Relaxed structures from a DFT study of these cases:
- an O vacancy with added H near the interface of amorphous HfO2 on amorphous InGaZn4O7
- an O vacancy near the interface of amorphous HfO2 on amorphous InGaZn4O7

They can include metastable forms and reference structures, such as a clean host or a free molecule. Learned potentials proposed many of the starting structures, and made any amorphous part.

A periodic cell (Ga11HHf40In11O156Zn44, charge +3), relaxed in r2SCAN:
263
Lattice="11 0 0 0 11 0 0 0 26.5684" pbc="T T T"
O 4.386 8.621 0.154
O 10.945 7.124 0.549
O 2.947 6.484 0.649
In 1.486 2.513 0.838
O 6.77 8.987 0.93
O 9.72 9.508 0.874
Zn 7.313 7.121 1.102
Zn 0.179 10.782 1.052
O 6.157 5.562 1.315
Zn 5.908 1.812 1.412
Zn 2.847 8.37 1.445
O 1.302 4.473 1.472
O 1.845 9.957 1.61
In 7.992 10.53 1.572
O 5.174 10.995 1.555
O 10.844 1.588 2.004
Zn 4.405 6.023 1.957
Zn 3.337 0.064 2.156
Zn 10.146 7.928 2.16
O 7.775 1.44 2.337
O 2.62 1.855 2.482
Zn 5.53 9.155 2.51
O 5.408 3.232 2.613
Ga 9.282 2.373 2.743
O 8.881 4.137 2.66
Zn 6.914 4.382 2.676
O 8.404 7.258 2.79
O 4.25 7.797 2.892
Zn 1.448 5.173 3.214
O 3.431 5.42 3.61
O 0.081 6.498 3.639
O 7.039 9.973 3.611
Zn 0.95 1.862 3.684
In 3.716 3.223 3.721
O 10.204 9.176 3.936
O 4.032 10.542 4.049
In 9.038 5.701 4.108
Zn 5.818 0.335 4.305
Zn 8.169 8.625 4.382
O 9.915 1.89 4.495
O 1.703 3.519 4.456
O 2.154 8.336 4.522
O 7.078 4.911 4.617
Ga 3.6 7.047 4.577
Ga 0.369 7.948 4.743
Zn 10.063 10.957 4.687
O 5.032 2.062 5.03
O 1.223 0.332 5.05
Ga 2.631 10.051 5.053
Zn 6.342 3.391 5.431
O 8.24 7.217 5.711
O 5.006 7.409 5.76
Zn 1.032 4.68 5.917
O 10.038 4.963 5.858
Zn 9.533 3.071 6.069
Zn 6.516 6.156 6.085
O 8.957 10.494 6.216
O 2.378 6.074 6.277
Zn 5.123 9.179 6.347
O 6.006 10.865 6.438
Ga 1.19 1.375 6.604
O 0.105 7.909 6.56
Zn 4.665 1.353 6.77
O 7.741 2.439 6.75
O 3.174 9.547 6.791
O 0.396 2.967 6.932
O 5.363 4.525 6.883
Ga 7.688 0.541 6.981
In 9.482 6.548 7.317
Zn 10.259 9.543 7.323
O 2.851 1.218 7.396
Zn 3.705 5.275 7.479
Zn 1.995 7.634 7.511
O 0.348 0.16 7.748
O 7.648 5.505 7.994
In 6.62 3.622 8.376
Ga 2.561 10.509 8.377
O 5.238 2.04 8.527
Zn 0.613 3.841 8.717
O 10.678 5.54 8.746
O 9.519 8.374 8.745
O 7.696 0.323 8.825
O 2.584 4.117 8.89
O 3.518 6.858 8.869
O 1.617 8.982 8.904
Zn 3.312 2.33 9.209
O 6.375 8.261 9.252
O 4.167 10.331 9.423
Zn 5.755 0.475 9.531
Ga 0.214 0.887 9.457
Zn 4.432 8.407 9.507
In 6.788 6.327 9.69
O 10.631 2.547 9.803
In 8.015 9.445 9.811
O 2.018 0.756 9.864
O 5.316 4.915 10.121
In 0.092 8.881 10.316
O 7.321 3.139 10.443
In 3.224 5.469 10.442
O 10.116 10.761 10.375
Ga 10.293 5.867 10.483
Zn 8.098 1.365 10.598
O 8.441 6.11 10.95
O 4.037 2.064 11.088
O 0.573 7.032 11.109
O 6.756 10.865 11.179
Zn 5.53 3.348 11.389
H 5.672 9.587 11.389
In 3.356 10.921 11.446
O 8.98 8.822 11.563
O 4.857 9.046 11.577
Zn 8.418 4.232 11.668
O 10.407 4.488 11.72
Zn 10.742 2.561 11.763
O 1.677 9.698 11.937
O 2.215 4.536 12.075
O 3.676 6.716 12.184
O 9.064 1.532 12.338
Zn 2.614 2.638 12.26
Zn 2.043 7.845 12.266
Zn 9.469 10.583 12.29
Zn 8.371 7.365 12.624
O 1.013 1.668 12.903
Ga 4.979 7.767 12.912
Zn 0.512 5.396 13.115
Zn 6.319 10.928 13.142
O 5.142 3.987 13.205
O 4.336 0.312 13.318
O 6.566 6.972 13.329
O 8.224 4.097 13.576
Zn 3.455 5.021 13.572
Zn 1.069 10.715 13.699
O 6.646 1.717 13.906
O 9.597 6.6 13.912
O 1.385 7.039 13.862
O 10.23 9.897 13.912
Ga 8.384 2.292 13.988
Zn 6.51 5.034 14.002
O 2.992 2.815 14.242
O 7.168 9.586 14.275
Zn 10.757 8.063 14.428
O 10.936 4.158 14.616
O 4.513 8.242 14.645
Hf 4.884 2.265 14.738
O 2.168 9.569 14.909
Hf 1.125 2.55 14.958
Zn 4.008 10.242 14.956
O 9.466 1.502 15.244
Hf 9.297 5.17 15.356
O 3.119 5.63 15.374
Hf 8.788 10.296 15.412
O 1.06 0.719 15.556
O 7.283 5.873 15.6
Hf 2.526 7.574 15.566
Hf 6.579 7.851 15.573
O 5.109 3.74 16.046
O 4.729 0.729 16.086
O 8.477 8.322 16.125
O 8.172 3.675 16.2
O 0.659 7.808 16.247
O 7.54 0.477 16.492
O 1.855 3.236 16.718
O 10.285 9.904 16.655
Hf 1.331 10.235 16.938
O 5.399 6.636 16.971
O 5.865 9.145 16.968
Hf 3.361 4.603 17.145
O 9.773 5.974 17.108
O 2.969 8.847 17.18
Hf 8.724 2.035 17.314
Hf 6.63 4.737 17.403
Hf 10.12 7.953 17.568
Hf 5.88 0.117 17.698
O 1.97 0.694 18.082
O 10.242 3.485 18.083
O 2.925 6.302 18.148
Hf 4.508 7.954 18.205
O 10.222 0.985 18.275
O 7.28 2.966 18.39
Hf 0.922 2.303 18.501
O 4.892 4.335 18.486
O 7.69 5.857 18.735
O 0.394 9.318 18.708
O 7.584 0.438 18.942
O 8.734 8.708 18.914
O 4.813 9.906 18.992
O 2.329 3.865 19.11
O 5.12 1.529 19.193
Hf 9.568 5.109 19.194
O 0.175 6.725 19.201
Hf 9.384 10.622 19.605
O 5.637 7.425 19.837
Hf 4.203 3.279 20.089
Hf 1.792 5.691 20.062
Hf 7.664 7.715 20.316
Hf 7.237 2.055 20.383
O 8.666 3.683 20.449
O 0.672 2.036 20.497
O 2.758 7.569 20.545
Hf 1.145 8.877 20.478
Hf 4.393 0.027 20.565
O 2.431 10.394 20.578
O 10.972 4.677 20.739
O 9.021 1.17 20.855
O 8.979 6.424 20.942
O 5.892 3.48 21.106
O 10.895 10.412 21.073
O 3.367 1.733 21.176
O 3.506 4.975 21.176
O 8.364 9.55 21.279
O 6.197 0.541 21.42
Hf 10.072 2.779 21.575
Hf 4.686 7.42 21.685
Hf 1.613 0.799 21.868
O 4.71 9.485 21.891
O 10.957 8.007 22.056
O 6.707 8.023 22.168
O 1.39 5.961 22.301
Hf 10.188 5.924 22.494
O 5.721 5.919 22.629
O 7.784 2.539 22.671
Hf 6.584 10.068 22.742
O 1.678 3.211 22.915
Hf 9.887 9.901 22.86
O 10.851 1.175 22.963
Hf 6.517 4.106 22.995
O 1.644 9.717 22.97
Hf 2.893 4.655 23.13
O 10.275 3.971 23.219
O 8.25 5.511 23.449
O 3.551 7.334 23.357
Hf 1.517 7.71 23.49
O 4.591 3.508 23.63
O 8.28 10.91 23.57
O 2.429 0.986 23.771
O 8.831 8.291 23.783
Hf 7.099 7.106 24.106
O 5.708 0.607 24.233
Hf 0.497 2.493 24.517
O 10.928 6.728 24.478
O 6.034 8.911 24.518
Hf 7.736 1.534 24.656
O 10.796 9.682 24.73
O 2.424 5.712 24.831
Hf 4.065 1.902 24.863
Zn 9.111 4.176 24.923
O 7.167 3.6 24.984
Hf 1.852 10.446 24.976
O 9.524 2.111 25.12
O 5.589 6.129 25.247
O 2.142 8.439 25.299
Hf 3.903 7.18 25.467
O 2.371 2.944 25.556
Hf 9.84 8.119 25.646
O 3.649 0.051 25.809
O 10.954 4.128 25.751
O 8.175 7.029 25.917
O 0.826 0.882 26.046
Hf 5.542 10.196 26.081
O 7.258 0.419 26.327
Zn 5.89 4.424 26.268
O 5.088 2.633 26.396
Hf 1.084 5.65 26.409

A periodic cell (Ga11HHf40In11O156Zn44, charge +3), relaxed in r2SCAN:
263
Lattice="11 0 0 0 11 0 0 0 26.5684" pbc="T T T"
O 4.426 8.607 0.028
O 2.956 6.439 0.599
O 10.938 7.143 0.599
In 1.458 2.595 0.828
O 6.755 9.012 0.922
O 9.698 9.526 0.93
Zn 7.295 7.15 1.129
Zn 0.097 10.851 1.057
O 1.884 10.021 1.161
O 6.152 5.579 1.321
Zn 2.86 8.389 1.299
O 5.159 0.012 1.5
Zn 5.841 1.842 1.465
O 1.234 4.534 1.464
In 7.954 10.557 1.603
Zn 4.367 5.959 1.94
O 10.8 1.623 2.006
Zn 3.292 0.095 2.051
Zn 10.114 7.924 2.223
O 7.724 1.485 2.317
O 2.574 1.873 2.45
Zn 5.502 9.203 2.483
O 5.295 3.311 2.586
O 8.826 4.152 2.692
Zn 6.857 4.384 2.718
Ga 9.235 2.391 2.772
O 8.358 7.273 2.816
O 4.206 7.832 2.752
Zn 1.398 5.193 3.232
O 3.375 5.47 3.622
O 6.998 9.982 3.598
Zn 0.918 1.849 3.681
O 0.026 6.486 3.698
In 3.652 3.228 3.76
O 10.211 9.159 3.95
O 3.925 10.551 3.917
In 8.958 5.711 4.148
Zn 5.706 0.235 4.384
O 1.64 3.523 4.448
Ga 3.65 7.157 4.442
Zn 8.12 8.661 4.438
O 9.875 1.872 4.508
O 2.137 8.326 4.549
O 6.997 4.879 4.652
Zn 10.045 10.939 4.692
Ga 0.351 7.926 4.804
O 1.212 0.301 5.026
O 4.951 2.05 5.034
Ga 2.673 10.035 5.096
Zn 6.274 3.359 5.491
O 8.161 7.197 5.706
O 4.963 7.395 5.692
Zn 0.89 4.629 5.936
O 9.906 4.921 5.896
Zn 9.432 3.028 6.098
Zn 6.422 6.138 6.107
O 8.818 10.443 6.119
O 5.92 10.836 6.404
O 2.143 5.974 6.47
Ga 1.112 1.336 6.578
O 10.981 7.905 6.598
Zn 4.602 1.299 6.777
O 7.65 2.415 6.781
Zn 5.271 8.979 6.763
O 3.243 9.547 6.808
O 0.317 2.923 6.947
O 5.265 4.49 6.923
Ga 7.587 0.502 6.957
In 9.345 6.528 7.343
Zn 10.057 9.521 7.307
O 2.774 1.168 7.363
Zn 3.609 5.256 7.462
O 0.173 0.146 7.67
Zn 1.786 7.496 7.654
O 7.521 5.518 8.066
Ga 2.52 10.43 8.324
O 6.245 8.312 8.41
In 6.506 3.637 8.457
O 5.126 2.009 8.56
Zn 0.541 3.845 8.715
O 10.624 5.559 8.736
O 9.3 8.367 8.741
O 7.608 0.246 8.778
O 3.449 6.834 8.887
O 1.476 8.985 8.901
O 2.495 4.077 9.006
Zn 3.238 2.312 9.183
Ga 0.094 0.894 9.357
Zn 4.513 8.34 9.451
O 4.078 10.237 9.51
Zn 5.665 0.492 9.606
O 1.915 0.794 9.737
In 6.617 6.451 9.7
O 10.515 2.545 9.778
In 7.627 9.318 9.816
O 5.275 4.839 10.154
In 10.844 8.866 10.238
O 10.043 10.816 10.361
Zn 8.177 1.297 10.457
O 7.275 3.055 10.462
In 3.231 5.474 10.462
Ga 10.21 5.848 10.472
O 8.361 6.072 10.918
O 5.895 8.047 10.946
O 0.448 7.065 11.095
O 6.767 10.924 11.119
O 4.013 1.903 11.201
In 3.078 10.926 11.273
Zn 5.522 3.282 11.453
O 8.881 8.82 11.501
Zn 8.371 4.2 11.632
Zn 10.704 2.532 11.739
O 10.386 4.472 11.709
O 1.502 9.734 11.922
O 3.665 6.877 12.149
Zn 1.962 7.878 12.138
O 2.268 4.606 12.183
O 9.035 1.503 12.304
Zn 2.636 2.721 12.274
Zn 9.422 10.549 12.251
Zn 8.344 7.32 12.565
Ga 5.126 7.918 12.679
O 4.449 9.919 12.658
O 1.036 1.709 12.859
Zn 6.382 10.771 12.98
Zn 0.476 5.409 13.093
O 5.134 4.042 13.26
O 6.593 7.016 13.443
H 3.846 9.826 13.43
Zn 3.564 5.262 13.541
O 8.184 4.038 13.566
Zn 1.033 10.742 13.69
O 6.494 1.605 13.773
O 1.36 7.105 13.801
Ga 8.277 2.215 13.881
O 9.596 6.548 13.888
O 10.204 9.901 13.898
Zn 6.555 5.092 14.009
O 3.133 2.47 14.214
O 7.172 9.603 14.279
Zn 10.684 8.061 14.39
O -0.001 4.14 14.605
O 4.55 8.132 14.608
O 2.404 9.752 14.795
Hf 4.981 2.393 14.865
Hf 1.233 2.563 14.932
O 9.318 1.482 15.192
Hf 9.348 5.127 15.369
O 3.12 5.69 15.385
Hf 2.561 7.651 15.381
Hf 8.763 10.343 15.405
O 0.914 0.761 15.516
Hf 6.596 7.827 15.52
O 7.356 5.887 15.639
Zn 4.22 10.001 15.684
O 4.805 0.814 16.13
O 5.18 3.883 16.101
O 8.482 8.35 16.138
O 8.168 3.702 16.232
O 0.705 8.023 16.171
O 7.54 0.492 16.555
O 1.999 3.263 16.648
O 10.238 9.992 16.681
O 5.769 9.233 16.842
Hf 1.302 10.277 16.871
O 5.49 6.674 17.027
O 9.897 6.029 17.064
O 3.031 8.891 17.083
Hf 3.449 4.662 17.182
Hf 8.758 2.065 17.318
Hf 6.721 4.798 17.474
Hf 10.138 8.027 17.529
Hf 5.952 0.188 17.797
O 10.315 3.513 17.917
O 1.999 0.726 17.984
O 3.008 6.35 18.221
Hf 4.527 7.943 18.222
O 10.26 1.047 18.297
O 7.354 3.007 18.449
Hf 0.985 2.344 18.481
O 4.985 4.389 18.536
O 0.451 9.377 18.651
O 7.822 5.936 18.767
O 8.806 8.747 18.937
O 7.645 0.498 19.014
O 2.489 3.853 19.021
O 4.896 9.893 19.001
O 5.091 1.534 19.167
Hf 9.734 5.121 19.166
O 0.268 6.827 19.251
Hf 9.459 10.689 19.639
O 5.702 7.432 19.821
Hf 1.889 5.682 20.041
Hf 4.266 3.254 20.098
Hf 7.754 7.671 20.289
O 0.84 1.904 20.436
O 8.854 3.72 20.438
O 0.271 4.454 20.367
Hf 1.162 8.82 20.409
Hf 7.377 2.126 20.486
Hf 4.435 0.016 20.586
O 2.829 7.581 20.583
O 2.49 10.332 20.604
O 9.168 1.248 20.902
O 9.12 6.425 20.962
O 5.955 3.54 21.091
O 10.977 10.38 21.067
O 3.479 4.902 21.211
O 3.458 1.702 21.265
O 8.44 9.582 21.303
O 6.268 0.547 21.375
Hf 10.35 2.872 21.517
Hf 4.745 7.447 21.678
Hf 1.683 0.73 21.927
O 4.79 9.496 21.9
O 6.795 8.01 22.135
O 0.041 8.066 22.088
O 1.334 5.945 22.271
O 5.731 5.945 22.61
O 7.67 2.523 22.682
Hf 10.032 6.178 22.747
Hf 6.699 10.061 22.663
O 1.515 3.114 22.782
O 10.87 1.131 22.938
Hf 9.994 9.921 22.87
Hf 6.45 4.117 23.047
O 10.239 4.151 23.088
Hf 2.744 4.563 23.099
O 1.676 9.756 23.097
O 3.623 7.42 23.368
O 8.177 5.497 23.533
Hf 1.606 7.713 23.481
O 4.518 3.52 23.602
O 8.338 10.847 23.61
O 9.005 8.077 23.686
O 2.357 1.015 23.888
Hf 7.094 7.138 24.128
O 5.735 0.655 24.221
Hf 0.51 2.402 24.529
O 6.179 8.973 24.468
Hf 7.722 1.512 24.627
O 0.015 6.764 24.585
O 2.419 5.72 24.751
O 10.763 9.732 24.805
Hf 4.072 1.913 24.87
Zn 9.128 4.114 24.86
O 9.538 2.12 25.045
O 7.156 3.561 25.007
Hf 1.874 10.417 25.149
O 5.63 6.097 25.225
O 2.122 8.375 25.337
Hf 3.925 7.113 25.439
O 2.372 3.016 25.51
O 10.976 4.13 25.686
Hf 9.871 8.153 25.718
O 3.707 0.066 25.793
O 8.163 7.139 25.932
Hf 5.593 10.212 26.043
O 0.81 0.951 26.079
O 7.302 0.411 26.307
Zn 5.927 4.407 26.31
O 5.056 2.65 26.416
Hf 1.071 5.684 26.364

A periodic cell (Ga11HHf40In11O156Zn44, net moment 1 μB), relaxed in r2SCAN:
263
Lattice="11 0 0 0 11 0 0 0 26.5684" pbc="T T T"
O 4.396 8.602 0.113
O 10.944 7.104 0.542
O 2.959 6.454 0.645
In 1.473 2.506 0.86
O 6.765 8.964 0.921
O 9.714 9.482 0.872
Zn 7.332 7.104 1.113
Zn 0.139 10.786 1.059
O 6.171 5.543 1.308
Zn 2.871 8.358 1.437
O 1.882 9.97 1.363
Zn 5.884 1.791 1.452
O 1.278 4.472 1.472
O 5.167 10.972 1.515
In 7.986 10.503 1.593
O 10.847 1.565 2.022
Zn 4.419 5.991 1.975
Zn 3.32 0.046 2.149
Zn 10.158 7.905 2.18
O 7.784 1.44 2.296
O 2.616 1.839 2.486
Zn 5.529 9.137 2.52
O 5.367 3.251 2.574
O 8.886 4.121 2.662
Zn 6.908 4.355 2.698
Ga 9.284 2.357 2.773
O 8.41 7.245 2.78
O 4.224 7.791 2.858
Zn 1.449 5.168 3.224
O 3.433 5.411 3.605
O 0.095 6.511 3.639
O 7.037 9.953 3.585
Zn 0.966 1.825 3.726
In 3.719 3.204 3.759
O 10.239 9.172 3.909
O 3.984 10.555 4.002
In 9.033 5.694 4.12
Zn 5.78 0.228 4.401
O 1.692 3.519 4.433
Zn 8.19 8.664 4.441
O 9.933 1.869 4.512
O 7.08 4.861 4.622
Ga 3.602 7.035 4.597
O 2.176 8.348 4.559
Zn 10.104 10.934 4.725
Ga 0.388 7.954 4.766
O 5.02 2.044 5.038
O 1.257 0.283 5.09
Ga 2.729 10.02 5.172
Zn 6.364 3.344 5.486
O 8.262 7.184 5.667
O 5.042 7.371 5.693
Zn 1.036 4.674 5.916
O 10.04 4.946 5.862
Zn 9.546 3.052 6.111
Zn 6.515 6.127 6.09
O 8.874 10.391 6.127
O 2.37 6.083 6.256
O 5.99 10.836 6.409
Ga 1.171 1.329 6.644
O 0.084 7.929 6.576
Zn 5.352 8.968 6.731
Zn 4.66 1.302 6.781
O 7.755 2.401 6.765
O 0.445 2.974 6.925
O 5.343 4.484 6.885
O 3.275 9.473 6.895
Ga 7.67 0.487 6.973
In 9.46 6.554 7.321
O 2.84 1.109 7.412
Zn 10.172 9.546 7.357
Zn 3.697 5.281 7.461
Zn 1.977 7.65 7.542
O 0.108 0.262 7.72
O 7.636 5.498 7.964
O 6.325 8.331 8.341
In 6.587 3.62 8.416
O 5.199 2.002 8.541
Ga 2.643 10.439 8.476
Zn 0.629 3.872 8.704
O 10.706 5.577 8.736
O 7.667 0.249 8.805
O 3.479 6.888 8.832
O 9.375 8.378 8.751
O 2.592 4.134 8.893
O 1.466 9.054 8.876
Zn 3.296 2.346 9.204
Ga 0.216 0.912 9.446
Zn 4.624 8.337 9.431
Zn 5.729 0.506 9.616
In 6.734 6.426 9.587
O 4.169 10.23 9.649
O 2.027 0.773 9.841
O 10.666 2.589 9.809
In 7.667 9.311 9.817
O 5.327 4.88 10.041
In 10.899 8.904 10.281
O 7.339 3.104 10.445
In 3.277 5.508 10.425
O 10.119 10.858 10.425
Zn 8.191 1.329 10.497
Ga 10.287 5.886 10.47
O 6.056 7.959 10.843
O 8.433 6.105 10.882
O 4.009 2.119 11.105
O 0.512 7.107 11.119
O 6.799 10.963 11.174
Zn 5.55 3.37 11.377
In 3.298 0.025 11.522
O 8.91 8.854 11.506
Zn 8.413 4.252 11.631
O 10.416 4.523 11.731
Zn 10.752 2.59 11.759
O 1.659 9.787 11.987
O 2.241 4.657 12.106
O 3.724 6.838 12.13
Zn 2.072 7.924 12.163
O 9.08 1.591 12.326
Zn 2.633 2.768 12.29
H 4.67 9.445 12.321
Zn 9.366 10.606 12.252
Zn 8.304 7.352 12.536
Ga 5.166 7.947 12.551
O 1.042 1.756 12.929
Zn 6.247 10.927 13.033
Zn 0.527 5.474 13.081
O 5.147 4.042 13.191
O 4.298 0.496 13.382
O 6.541 7.05 13.433
O 8.225 4.152 13.575
Zn 3.528 5.189 13.552
Zn 1.022 10.803 13.689
O 1.388 7.147 13.799
O 6.637 1.731 13.89
Ga 8.361 2.33 13.917
O 9.568 6.66 13.879
O 10.184 9.967 13.883
Zn 6.51 5.098 13.985
O 3.007 2.917 14.272
Zn 10.734 8.131 14.346
O 7.088 9.66 14.282
O 10.955 4.248 14.635
Hf 4.885 2.282 14.722
O 4.489 8.276 14.671
O 2.179 9.732 14.926
Zn 4.09 10.257 14.919
Hf 1.153 2.648 14.965
O 9.383 1.55 15.227
Hf 9.298 5.248 15.337
O 3.103 5.716 15.39
Hf 2.566 7.693 15.436
Hf 8.717 10.346 15.367
Hf 6.499 7.865 15.516
O 0.974 0.836 15.59
O 7.28 5.912 15.621
O 5.125 3.79 16.038
O 4.74 0.773 16.108
O 8.442 8.37 16.087
O 8.205 3.759 16.234
O 0.646 7.948 16.179
O 7.53 0.502 16.534
O 10.223 9.998 16.624
O 1.891 3.295 16.746
Hf 1.288 10.272 16.88
O 5.364 6.609 16.983
O 5.835 9.151 16.971
Hf 3.398 4.653 17.134
O 9.812 6.038 17.113
O 2.909 8.801 17.192
Hf 8.745 2.074 17.257
Hf 6.631 4.739 17.39
Hf 10.077 8.04 17.473
Hf 5.866 0.111 17.705
O 1.959 0.695 18.072
O 10.279 3.528 18.06
Hf 4.476 7.952 18.193
O 10.189 1.036 18.295
O 2.963 6.261 18.279
O 7.262 2.909 18.355
Hf 0.933 2.309 18.502
O 4.904 4.3 18.498
O 7.699 5.842 18.742
O 0.311 9.391 18.662
O 8.722 8.687 18.901
O 7.535 0.348 18.997
O 4.77 9.893 18.99
O 5.099 1.507 19.212
O 2.338 3.826 19.161
Hf 9.591 5.126 19.186
O 0.265 6.831 19.292
Hf 9.379 10.613 19.581
O 5.636 7.422 19.826
Hf 4.2 3.243 20.087
Hf 1.836 5.681 20.079
Hf 7.665 7.693 20.299
Hf 7.234 2.019 20.356
O 8.679 3.659 20.391
Hf 1.081 8.79 20.388
O 0.672 2.003 20.501
O 2.757 7.572 20.6
O 2.407 10.322 20.574
Hf 4.367 10.986 20.575
O 10.979 4.67 20.718
O 9.017 1.143 20.848
O 8.995 6.413 20.935
O 5.9 3.443 21.104
O 10.896 10.361 21.063
O 3.35 1.685 21.197
O 3.553 4.985 21.183
O 8.37 9.524 21.276
O 6.182 0.522 21.423
Hf 10.064 2.758 21.557
Hf 4.694 7.391 21.672
Hf 1.598 0.726 21.866
O 4.711 9.456 21.901
O 10.968 7.996 22.052
O 6.714 7.998 22.154
O 1.404 5.943 22.305
Hf 10.212 5.91 22.488
O 5.744 5.893 22.62
O 7.821 2.534 22.65
Hf 6.601 10.047 22.725
O 10.844 1.163 22.939
O 1.716 3.23 22.941
Hf 9.899 9.874 22.857
Hf 6.536 4.079 22.985
O 1.642 9.727 23.026
Hf 2.933 4.662 23.134
O 10.295 3.956 23.191
O 8.27 5.492 23.441
O 3.571 7.291 23.36
Hf 1.542 7.711 23.467
O 4.615 3.485 23.628
O 8.293 10.896 23.55
O 2.358 0.988 23.81
O 8.845 8.267 23.772
Hf 7.11 7.085 24.098
O 5.731 0.593 24.218
Hf 0.537 2.456 24.503
O 10.948 6.722 24.461
O 6.071 8.896 24.5
Hf 7.748 1.505 24.658
O 10.777 9.681 24.748
O 2.444 5.67 24.841
Hf 4.066 1.885 24.859
Zn 9.14 4.14 24.897
O 7.188 3.578 24.972
Hf 1.849 10.421 25.05
O 9.542 2.095 25.093
O 5.601 6.099 25.234
O 2.136 8.39 25.293
Hf 3.909 7.14 25.471
O 2.401 2.916 25.593
Hf 9.848 8.102 25.649
O 10.982 4.107 25.726
O 3.679 0.027 25.766
O 8.179 7.014 25.909
O 0.807 0.89 26.052
Hf 5.567 10.176 26.071
O 7.304 0.363 26.301
Zn 5.917 4.393 26.276
O 5.13 2.589 26.373
Hf 1.093 5.635 26.407
